Relaxed structures: P4/mmm MnPt(001) on Pbam PbZrO3(001)

4 cells of MnPt(001) on 1 of PbZrO3(001), with [010] along [100]; the film is strained by +4.4% and +4.1% in the plane and −4.7% along its normal. The learned potential PET-MAD placed the film on the substrate, for up to three pairs of terminations. DFT then relaxed up to 6 Å on each side of the interface, with the rest of the substrate held and the rest of the film rigid, and the same atoms of each slab alone.

The interface (32 Mn, 72 O, 24 Pb, 32 Pt and 24 Zr atoms), relaxed in r2SCAN+rVV10:
184
Lattice="5.8805 0 0 0 11.8044 0 0 0 50.4" pbc="T T F"
Pb 0.816 1.592 6.661
Pb 3.758 4.315 6.66
Pb 1.85 7.668 7.003
O 4.185 7.847 6.964
O 1.24 9.854 6.964
Pb 4.792 10.034 6.997
O 4.606 2.264 7.127
O 1.671 3.641 7.126
O 0.28 0.316 8.553
O 3.228 5.578 8.559
O 0.258 6.092 8.795
O 3.192 11.617 8.791
Zr 4.489 7.271 8.93
Zr 1.544 10.436 8.929
Zr 4.364 1.495 9.064
Zr 1.427 4.406 9.063
O 2.529 8.52 9.069
O 5.467 9.186 9.068
O 2.973 2.888 9.57
O 0.034 3.013 9.568
O 4.12 7.146 10.993
O 1.182 10.557 10.992
O 4.71 1.018 11.073
Pb 1.242 1.542 11.051
Pb 4.179 4.365 11.051
O 1.774 4.884 11.074
Pb 1.685 7.46 11.062
Pb 4.629 10.252 11.064
O 0.182 2.816 12.835
O 3.122 3.086 12.835
O 2.759 8.718 12.835
O 5.699 8.989 12.835
Zr 4.36 1.469 13.1
Zr 1.42 4.433 13.1
Zr 4.46 7.371 13.1
Zr 1.52 10.335 13.1
O 2.94 0 13.281
O 0 5.902 13.281
O 0 0 13.488
O 2.94 5.902 13.488
Pb 1.189 1.45 15.145
O 4.562 1.858 15.145
O 1.622 4.045 15.145
Pb 4.129 4.452 15.145
Pb 1.752 7.352 15.145
O 4.259 7.76 15.145
O 1.319 9.947 15.145
Pb 4.692 10.354 15.145
O 0 0 16.803
O 2.94 5.902 16.803
O 2.94 0 17.01
O 0 5.902 17.01
Zr 4.36 1.469 17.191
Zr 1.42 4.433 17.191
Zr 4.46 7.371 17.191
Zr 1.52 10.335 17.191
O 0.182 2.816 17.456
O 3.122 3.086 17.456
O 2.759 8.718 17.456
O 5.699 8.989 17.456
O 4.705 1.11 19.242
Pb 1.231 1.52 19.242
Pb 4.172 4.382 19.242
O 1.764 4.792 19.242
O 4.116 7.013 19.242
Pb 1.709 7.422 19.242
Pb 4.649 10.284 19.242
O 1.176 10.694 19.242
O 0.182 2.816 21.028
O 3.122 3.086 21.028
O 2.759 8.718 21.028
O 5.699 8.989 21.028
Zr 4.36 1.469 21.293
Zr 1.42 4.433 21.293
Zr 4.46 7.371 21.293
Zr 1.52 10.335 21.293
O 2.94 0 21.474
O 0 5.902 21.474
O 0 0 21.681
O 2.94 5.902 21.681
Pb 1.189 1.45 23.338
O 4.562 1.858 23.338
O 1.622 4.045 23.338
Pb 4.129 4.452 23.338
Pb 1.752 7.352 23.338
O 4.259 7.76 23.338
O 1.319 9.947 23.338
Pb 4.692 10.354 23.338
O 0 0 24.996
O 2.94 5.902 24.996
O 2.938 0.002 25.309
O 5.877 5.9 25.307
Zr 4.373 1.493 25.381
Zr 1.431 4.41 25.382
Zr 4.446 7.395 25.383
Zr 1.507 10.311 25.384
O 0.217 2.791 25.643
O 3.159 3.114 25.645
O 2.722 8.692 25.646
O 5.662 9.015 25.646
O 4.739 1.106 27.427
O 1.799 4.797 27.427
O 4.082 7.011 27.43
O 1.142 10.7 27.43
Pb 1.257 1.415 27.492
Pb 4.195 4.485 27.491
Pb 1.685 7.327 27.51
Pb 4.628 10.373 27.501
O 2.938 0.006 29.48
Zr 4.378 1.455 29.47
O 0.094 2.891 29.548
O 3.035 3.012 29.543
Zr 1.437 4.446 29.475
O 5.878 5.901 29.479
Zr 4.437 7.353 29.484
O 2.837 8.792 29.542
O 5.777 8.916 29.537
Zr 1.496 10.354 29.488
O 5.88 0.006 29.719
O 2.932 5.907 29.719
Mn 2.937 0.002 31.615
Mn 5.878 5.899 31.615
Mn 5.87 0.004 31.703
Mn 0.004 2.935 31.663
Mn 2.945 2.967 31.66
Mn 2.932 5.899 31.702
Mn 2.925 8.837 31.659
Mn 5.864 8.872 31.657
Pt 1.478 1.476 33.325
Pt 4.393 1.482 33.268
Pt 1.455 4.421 33.266
Pt 4.418 4.427 33.323
Pt 1.45 7.378 33.323
Pt 4.415 7.382 33.258
Pt 1.474 10.325 33.259
Pt 4.39 10.329 33.322
Mn 5.875 2.946 35.072
Mn 2.936 2.958 35.072
Mn 2.936 5.903 35.064
Mn 5.873 5.903 35.073
Mn 2.934 8.849 35.069
Mn 5.872 8.859 35.069
Mn 2.934 11.803 35.074
Mn 5.874 11.803 35.065
Pt 1.464 1.476 36.784
Pt 4.404 1.476 36.784
Pt 1.464 4.427 36.784
Pt 4.404 4.427 36.784
Pt 1.464 7.378 36.784
Pt 4.404 7.378 36.784
Pt 1.464 10.329 36.784
Pt 4.404 10.329 36.784
Mn 2.934 0 38.523
Mn 5.874 0 38.523
Mn 2.934 2.951 38.523
Mn 5.874 2.951 38.523
Mn 2.934 5.902 38.523
Mn 5.874 5.902 38.523
Mn 2.934 8.854 38.523
Mn 5.874 8.854 38.523
Pt 1.464 1.476 40.262
Pt 4.404 1.476 40.262
Pt 1.464 4.427 40.262
Pt 4.404 4.427 40.262
Pt 1.464 7.378 40.262
Pt 4.404 7.378 40.262
Pt 1.464 10.329 40.262
Pt 4.404 10.329 40.262
Mn 2.934 0 42.002
Mn 5.874 0 42.002
Mn 2.934 2.951 42.002
Mn 5.874 2.951 42.002
Mn 2.934 5.902 42.002
Mn 5.874 5.902 42.002
Mn 2.934 8.854 42.002
Mn 5.874 8.854 42.002
Pt 1.464 1.476 43.741
Pt 4.404 1.476 43.741
Pt 1.464 4.427 43.741
Pt 4.404 4.427 43.741
Pt 1.464 7.378 43.741
Pt 4.404 7.378 43.741
Pt 1.464 10.329 43.741
Pt 4.404 10.329 43.741

The strained slab of P4/mmm MnPt(001) alone (32 Mn and 32 Pt atoms), relaxed in r2SCAN+rVV10:
64
Lattice="5.8805 0 0 0 11.8044 0 0 0 25.6" pbc="T T F"
Mn 2.931 0.003 6.765
Mn 5.871 0.003 6.765
Mn 2.931 2.954 6.765
Mn 5.871 2.954 6.765
Mn 2.931 5.905 6.765
Mn 5.871 5.905 6.765
Mn 2.931 8.856 6.765
Mn 5.871 8.856 6.765
Pt 1.461 1.479 8.423
Pt 4.401 1.479 8.423
Pt 1.461 4.43 8.423
Pt 4.401 4.43 8.423
Pt 1.461 7.381 8.423
Pt 4.401 7.381 8.423
Pt 1.461 10.332 8.423
Pt 4.401 10.332 8.423
Mn 2.931 0.003 10.204
Mn 5.871 0.003 10.204
Mn 2.931 2.954 10.204
Mn 5.871 2.954 10.204
Mn 2.931 5.905 10.204
Mn 5.871 5.905 10.204
Mn 2.931 8.856 10.204
Mn 5.871 8.856 10.204
Pt 1.461 1.479 11.931
Pt 4.401 1.479 11.931
Pt 1.461 4.43 11.931
Pt 4.401 4.43 11.931
Pt 1.461 7.381 11.931
Pt 4.401 7.381 11.931
Pt 1.461 10.332 11.931
Pt 4.401 10.332 11.931
Mn 2.931 0.003 13.669
Mn 5.871 0.003 13.669
Mn 2.931 2.954 13.669
Mn 5.871 2.954 13.669
Mn 2.931 5.905 13.669
Mn 5.871 5.905 13.669
Mn 2.931 8.856 13.669
Mn 5.871 8.856 13.669
Pt 1.461 1.479 15.409
Pt 4.401 1.479 15.409
Pt 1.461 4.43 15.409
Pt 4.401 4.43 15.409
Pt 1.461 7.381 15.409
Pt 4.401 7.381 15.409
Pt 1.461 10.332 15.409
Pt 4.401 10.332 15.409
Mn 2.931 0.003 17.148
Mn 5.871 0.003 17.148
Mn 2.931 2.954 17.148
Mn 5.871 2.954 17.148
Mn 2.931 5.905 17.148
Mn 5.871 5.905 17.148
Mn 2.931 8.856 17.148
Mn 5.871 8.856 17.148
Pt 1.461 1.479 18.887
Pt 4.401 1.479 18.887
Pt 1.461 4.43 18.887
Pt 4.401 4.43 18.887
Pt 1.461 7.381 18.887
Pt 4.401 7.381 18.887
Pt 1.461 10.332 18.887
Pt 4.401 10.332 18.887

The interface (32 Mn, 72 O, 24 Pb, 32 Pt and 24 Zr atoms), relaxed in r2SCAN+rVV10:
184
Lattice="5.8805 0 0 0 11.8044 0 0 0 50.4" pbc="T T F"
Pb 1.123 1.361 6.757
Pb 4.069 4.543 6.765
Pb 1.805 7.257 6.772
Pb 4.75 10.448 6.772
O 4.814 0.945 6.895
O 1.878 4.953 6.896
O 3.997 6.843 6.898
O 1.06 10.867 6.897
O 0.334 2.697 8.577
O 3.272 3.201 8.576
O 2.614 8.608 8.577
O 5.556 9.095 8.572
Zr 4.384 1.483 8.862
Zr 1.443 4.419 8.863
O 5.875 5.896 8.93
Zr 4.435 7.383 8.862
Zr 1.496 10.324 8.862
O 2.944 11.802 8.933
O 2.935 5.903 9.4
O 5.878 11.8 9.402
Pb 1.174 1.439 10.937
O 4.551 1.85 10.925
O 1.608 4.05 10.925
Pb 4.113 4.468 10.938
Pb 1.763 7.347 10.939
O 4.275 7.749 10.924
O 1.337 9.956 10.925
Pb 4.701 10.369 10.939
O 0 0 12.589
O 2.94 5.902 12.589
O 2.94 0 12.796
O 0 5.902 12.796
Zr 4.36 1.469 12.976
Zr 1.42 4.433 12.976
Zr 4.46 7.371 12.976
Zr 1.52 10.335 12.976
O 0.182 2.816 13.242
O 3.122 3.086 13.242
O 2.759 8.718 13.242
O 5.699 8.989 13.242
O 4.705 1.11 15.028
Pb 1.231 1.52 15.028
Pb 4.172 4.382 15.028
O 1.764 4.792 15.028
O 4.116 7.013 15.028
Pb 1.709 7.422 15.028
Pb 4.649 10.284 15.028
O 1.176 10.694 15.028
O 0.182 2.816 16.814
O 3.122 3.086 16.814
O 2.759 8.718 16.814
O 5.699 8.989 16.814
Zr 4.36 1.469 17.079
Zr 1.42 4.433 17.079
Zr 4.46 7.371 17.079
Zr 1.52 10.335 17.079
O 2.94 0 17.259
O 0 5.902 17.259
O 0 0 17.466
O 2.94 5.902 17.466
Pb 1.189 1.45 19.124
O 4.562 1.858 19.124
O 1.622 4.045 19.124
Pb 4.129 4.452 19.124
Pb 1.752 7.352 19.124
O 4.259 7.76 19.124
O 1.319 9.947 19.124
Pb 4.692 10.354 19.124
O 0 0 20.782
O 2.94 5.902 20.782
O 2.94 0 20.989
O 0 5.902 20.989
Zr 4.36 1.469 21.169
Zr 1.42 4.433 21.169
Zr 4.46 7.371 21.169
Zr 1.52 10.335 21.169
O 0.182 2.816 21.435
O 3.122 3.086 21.435
O 2.759 8.718 21.435
O 5.699 8.989 21.435
O 4.705 1.11 23.221
Pb 1.231 1.52 23.221
Pb 4.172 4.382 23.221
O 1.764 4.792 23.221
O 4.116 7.013 23.221
Pb 1.709 7.422 23.221
Pb 4.649 10.284 23.221
O 1.176 10.694 23.221
O 0.205 2.808 25.03
O 3.128 3.089 25.009
O 2.745 8.707 25.018
O 5.669 9.002 25.033
Zr 4.36 1.48 25.261
Zr 1.434 4.46 25.263
Zr 4.449 7.34 25.262
Zr 1.521 10.327 25.261
O 0.007 5.907 25.441
O 2.944 11.8 25.472
O 2.944 5.899 25.61
O 0.001 0.001 25.684
Pb 1.189 1.462 27.287
O 4.525 1.931 27.302
O 1.667 4.154 27.343
O 4.213 7.652 27.342
O 1.354 9.874 27.302
Pb 4.686 10.344 27.272
Pb 4.114 4.406 27.403
Pb 1.766 7.393 27.374
O 5.877 11.802 28.766
Zr 4.383 1.454 29.334
O 2.938 5.902 29.341
Zr 1.49 10.343 29.332
Zr 1.417 4.396 29.372
Zr 4.456 7.412 29.37
O 2.934 0.001 29.577
O 0.039 2.888 29.599
O 2.994 2.974 29.581
O 5.875 5.901 29.587
O 2.886 8.833 29.587
O 5.841 8.911 29.604
Mn 2.955 2.953 31.633
Mn 2.936 5.902 31.623
Mn 2.924 8.85 31.636
Mn 2.938 0 31.678
Mn 5.871 2.837 31.651
Mn 5.875 5.902 31.671
Mn 0.001 8.961 31.655
Mn 5.875 0.001 31.788
Pt 1.465 4.417 33.241
Pt 4.407 7.384 33.249
Pt 4.383 1.488 33.343
Pt 4.408 4.418 33.3
Pt 1.465 7.384 33.308
Pt 1.49 10.318 33.335
Pt 1.491 1.488 33.367
Pt 4.383 10.314 33.363
Mn 0.001 2.971 35.087
Mn 2.932 2.982 35.101
Mn 2.936 5.898 35.065
Mn 5.877 5.898 35.069
Mn 2.939 8.826 35.1
Mn 5.873 8.836 35.088
Mn 2.937 11.801 35.115
Mn 5.877 11.801 35.094
Pt 1.466 1.475 36.805
Pt 4.407 1.475 36.805
Pt 1.466 4.426 36.805
Pt 4.407 4.426 36.805
Pt 1.466 7.377 36.805
Pt 4.407 7.377 36.805
Pt 1.466 10.328 36.805
Pt 4.407 10.328 36.805
Mn 2.937 -0.001 38.544
Mn 5.877 -0.001 38.544
Mn 2.937 2.95 38.544
Mn 5.877 2.95 38.544
Mn 2.937 5.902 38.544
Mn 5.877 5.902 38.544
Mn 2.937 8.853 38.544
Mn 5.877 8.853 38.544
Pt 1.466 1.475 40.283
Pt 4.407 1.475 40.283
Pt 1.466 4.426 40.283
Pt 4.407 4.426 40.283
Pt 1.466 7.377 40.283
Pt 4.407 7.377 40.283
Pt 1.466 10.328 40.283
Pt 4.407 10.328 40.283
Mn 2.937 -0.001 42.022
Mn 5.877 -0.001 42.022
Mn 2.937 2.95 42.022
Mn 5.877 2.95 42.022
Mn 2.937 5.902 42.022
Mn 5.877 5.902 42.022
Mn 2.937 8.853 42.022
Mn 5.877 8.853 42.022
Pt 1.466 1.475 43.761
Pt 4.407 1.475 43.761
Pt 1.466 4.426 43.761
Pt 4.407 4.426 43.761
Pt 1.466 7.377 43.761
Pt 4.407 7.377 43.761
Pt 1.466 10.328 43.761
Pt 4.407 10.328 43.761

The interface (32 Mn, 72 O, 24 Pb, 32 Pt and 24 Zr atoms), relaxed in r2SCAN+rVV10:
184
Lattice="5.8805 0 0 0 11.8044 0 0 0 50.4" pbc="T T F"
O 0.055 2.835 6.787
O 2.994 3.064 6.788
O 2.888 8.742 6.785
O 5.832 8.959 6.775
O 2.938 0.002 7.061
Zr 4.312 1.585 7.089
Zr 1.372 4.317 7.09
O 5.872 5.895 7.067
Zr 4.505 7.492 7.088
Zr 1.564 10.216 7.091
O 2.937 5.903 7.372
O 0.001 11.802 7.371
Pb 1.255 1.322 8.887
Pb 4.201 4.589 8.884
Pb 1.68 7.224 8.896
Pb 4.617 10.495 8.902
O 4.401 1.775 9.028
O 1.453 4.12 9.029
O 4.426 7.681 9.029
O 1.484 10.019 9.031
O 0.002 0 10.626
O 2.937 5.905 10.623
O 5.878 5.901 10.965
O 2.945 11.802 10.962
Zr 4.368 1.481 11.105
Zr 1.427 4.426 11.104
Zr 4.452 7.381 11.104
Zr 1.513 10.328 11.105
O 0.182 2.816 11.361
O 3.122 3.086 11.361
O 2.759 8.718 11.361
O 5.699 8.989 11.361
O 4.705 1.11 13.148
Pb 1.231 1.52 13.148
Pb 4.172 4.382 13.148
O 1.764 4.792 13.148
O 4.116 7.013 13.148
Pb 1.709 7.422 13.148
Pb 4.649 10.284 13.148
O 1.176 10.694 13.148
O 0.182 2.816 14.934
O 3.122 3.086 14.934
O 2.759 8.718 14.934
O 5.699 8.989 14.934
Zr 4.36 1.469 15.199
Zr 1.42 4.433 15.199
Zr 4.46 7.371 15.199
Zr 1.52 10.335 15.199
O 2.94 0 15.379
O 0 5.902 15.379
O 0 0 15.586
O 2.94 5.902 15.586
Pb 1.189 1.45 17.244
O 4.562 1.858 17.244
O 1.622 4.045 17.244
Pb 4.129 4.452 17.244
Pb 1.752 7.352 17.244
O 4.259 7.76 17.244
O 1.319 9.947 17.244
Pb 4.692 10.354 17.244
O 0 0 18.902
O 2.94 5.902 18.902
O 2.94 0 19.109
O 0 5.902 19.109
Zr 4.36 1.469 19.289
Zr 1.42 4.433 19.289
Zr 4.46 7.371 19.289
Zr 1.52 10.335 19.289
O 0.182 2.816 19.554
O 3.122 3.086 19.554
O 2.759 8.718 19.554
O 5.699 8.989 19.554
O 4.705 1.11 21.34
Pb 1.231 1.52 21.34
Pb 4.172 4.382 21.34
O 1.764 4.792 21.34
O 4.116 7.013 21.34
Pb 1.709 7.422 21.34
Pb 4.649 10.284 21.34
O 1.176 10.694 21.34
O 0.182 2.816 23.126
O 3.122 3.086 23.126
O 2.759 8.718 23.126
O 5.699 8.989 23.126
Zr 4.36 1.469 23.392
Zr 1.42 4.433 23.392
Zr 4.46 7.371 23.392
Zr 1.52 10.335 23.392
O 2.94 0 23.572
O 0 5.902 23.572
O 0 0 23.779
O 2.94 5.902 23.779
Pb 1.179 1.436 25.431
O 4.521 1.787 25.442
Pb 1.733 7.363 25.384
O 4.207 7.755 25.428
O 1.583 4.096 25.456
Pb 4.161 4.521 25.471
O 1.649 10.019 25.458
Pb 4.421 10.45 25.482
O 2.887 5.946 27.068
O 0.035 11.767 27.134
O 5.786 5.8 27.196
O 3.002 11.791 27.229
Zr 1.373 4.435 27.435
O 0.038 8.821 27.41
Zr 1.443 10.298 27.428
Zr 4.367 1.544 27.491
O 0.184 2.775 27.49
Zr 4.446 7.438 27.484
O 3.004 3.025 27.742
O 2.92 8.819 27.803
Pb 1.345 1.609 29.235
Pb 1.383 7.481 29.25
O 4.894 1.152 29.563
Pb 3.845 4.909 29.624
O 4.88 7.098 29.591
Pb 3.861 10.787 29.637
O 1.115 3.761 30.015
O 1.118 9.643 30.022
Mn 5.531 3.712 31.446
Mn 5.276 0.842 31.546
Mn 5.272 6.759 31.543
Mn 5.55 9.6 31.461
Mn 2.297 3.693 31.639
Mn 2.301 9.538 31.636
Mn 2.376 0.705 31.756
Mn 2.368 6.622 31.78
Pt 3.885 2.279 33.243
Pt 3.913 5.138 33.214
Pt 3.911 11.03 33.206
Pt 0.886 2.223 33.311
Pt 0.866 5.19 33.33
Pt 0.882 8.119 33.339
Pt 3.888 8.178 33.265
Pt 0.877 11.09 33.321
Mn 2.418 0.754 35.008
Mn 5.291 0.755 35.04
Mn 2.388 3.72 35.025
Mn 2.418 6.649 35.015
Mn 2.388 9.625 35.03
Mn 5.311 3.703 35.062
Mn 5.288 6.653 35.053
Mn 5.311 9.614 35.066
Pt 0.909 2.234 36.758
Pt 3.85 2.234 36.758
Pt 0.909 5.185 36.758
Pt 3.85 5.185 36.758
Pt 0.909 8.136 36.758
Pt 3.85 8.136 36.758
Pt 0.909 11.087 36.758
Pt 3.85 11.087 36.758
Mn 2.38 0.758 38.497
Mn 5.32 0.758 38.497
Mn 2.38 3.709 38.497
Mn 5.32 3.709 38.497
Mn 2.38 6.66 38.497
Mn 5.32 6.66 38.497
Mn 2.38 9.611 38.497
Mn 5.32 9.611 38.497
Pt 0.909 2.234 40.236
Pt 3.85 2.234 40.236
Pt 0.909 5.185 40.236
Pt 3.85 5.185 40.236
Pt 0.909 8.136 40.236
Pt 3.85 8.136 40.236
Pt 0.909 11.087 40.236
Pt 3.85 11.087 40.236
Mn 2.38 0.758 41.975
Mn 5.32 0.758 41.975
Mn 2.38 3.709 41.975
Mn 5.32 3.709 41.975
Mn 2.38 6.66 41.975
Mn 5.32 6.66 41.975
Mn 2.38 9.611 41.975
Mn 5.32 9.611 41.975
Pt 0.909 2.234 43.714
Pt 3.85 2.234 43.714
Pt 0.909 5.185 43.714
Pt 3.85 5.185 43.714
Pt 0.909 8.136 43.714
Pt 3.85 8.136 43.714
Pt 0.909 11.087 43.714
Pt 3.85 11.087 43.714
